Relaxed crystal structures

Co2F7 (C2/c), relaxed in r2SCAN+U:
{"group": "C2/c", "cell": {"a": 16.603, "b": 5.046, "c": 5.245, "beta": 87.89}, "sites": [["Co", "8f", 0.1103, 0.2551, 0.2591], ["F", "4e", 0, 0.1606, 0.25], ["F", "8f", 0.2089, 0.3491, 0.2721], ["F", "8f", 0.0813, 0.436, 0.5709], ["F", "8f", 0.1251, 0.065, 0.9459]]}

Co3F10 (P1), relaxed in r2SCAN+U:
{"group": "P1", "cell": {"a": 4.995, "b": 5.27, "c": 12.048, "alpha": 80.23, "beta": 89.66, "gamma": 89.99}, "sites": [["Co", "1a", 0, 0, 0], ["Co", "1a", 0.0002, 0.1829, 0.6958], ["Co", "1a", 0.01, 0.8129, 0.3069], ["Co", "1a", 0.4962, 0.3136, 0.3044], ["Co", "1a", 0.5029, 0.5006, 0.9992], ["Co", "1a", 0.509, 0.6827, 0.696], ["F", "1a", 0.1187, 0.0983, 0.8461], ["F", "1a", 0.1294, 0.7361, 0.4432], ["F", "1a", 0.1799, 0.2897, 0.0329], ["F", "1a", 0.1854, 0.5402, 0.257], ["F", "1a", 0.1928, 0.8877, 0.6661], ["F", "1a", 0.3014, 0.0245, 0.2558], ["F", "1a", 0.3171, 0.3875, 0.6664], ["F", "1a", 0.3232, 0.7884, 0.0332], ["F", "1a", 0.3799, 0.2366, 0.4405], ["F", "1a", 0.3853, 0.5988, 0.845], ["F", "1a", 0.6136, 0.4006, 0.1531], ["F", "1a", 0.6249, 0.762, 0.5603], ["F", "1a", 0.679, 0.2127, 0.9641], ["F", "1a", 0.6938, 0.9691, 0.7412], ["F", "1a", 0.7013, 0.6155, 0.3325], ["F", "1a", 0.8143, 0.4691, 0.7415], ["F", "1a", 0.8207, 0.1014, 0.3319], ["F", "1a", 0.8235, 0.7107, 0.964], ["F", "1a", 0.8779, 0.9022, 0.1509], ["F", "1a", 0.8873, 0.2638, 0.5601]]}

Co3F10 (P21), relaxed in r2SCAN+U:
{"group": "P2_1", "cell": {"a": 12.108, "b": 5.05, "c": 5.285, "beta": 100.55}, "sites": [["Co", "2a", 0.0002, -0.0004, 0.2503], ["Co", "2a", 0.3083, 0.012, 0.4331], ["Co", "2a", 0.3069, 0.5, 0.9329], ["F", "2a", 0.4456, 0.1266, 0.5106], ["F", "2a", 0.0313, 0.1869, 0.9708], ["F", "2a", 0.2618, 0.191, 0.7047], ["F", "2a", 0.2605, 0.3023, 0.2198], ["F", "2a", 0.0317, 0.3132, 0.4706], ["F", "2a", 0.4437, 0.3913, 0.0118], ["F", "2a", 0.1551, 0.607, 0.8434], ["F", "2a", 0.333, 0.708, 0.6336], ["F", "2a", 0.332, 0.8208, 0.1472], ["F", "2a", 0.1539, 0.8914, 0.3431]]}

CoF3 (C2/c), relaxed in r2SCAN+U:
{"group": "C2/c", "cell": {"a": 7.34, "b": 12.476, "c": 7.382, "beta": 90.07}, "sites": [["Co", "4a", 0, 0, 0], ["Co", "4c", 0.25, 0.25, 0], ["Co", "4d", 0.25, 0.25, 0.5], ["F", "4e", 0, 0.0407, 0.25], ["F", "8f", 0.0001, 0.2849, 0.4494], ["F", "8f", 0.1802, 0.1005, 0.5464], ["F", "8f", 0.1855, 0.1091, 0.9556], ["F", "8f", 0.2109, 0.2823, 0.7422]]}
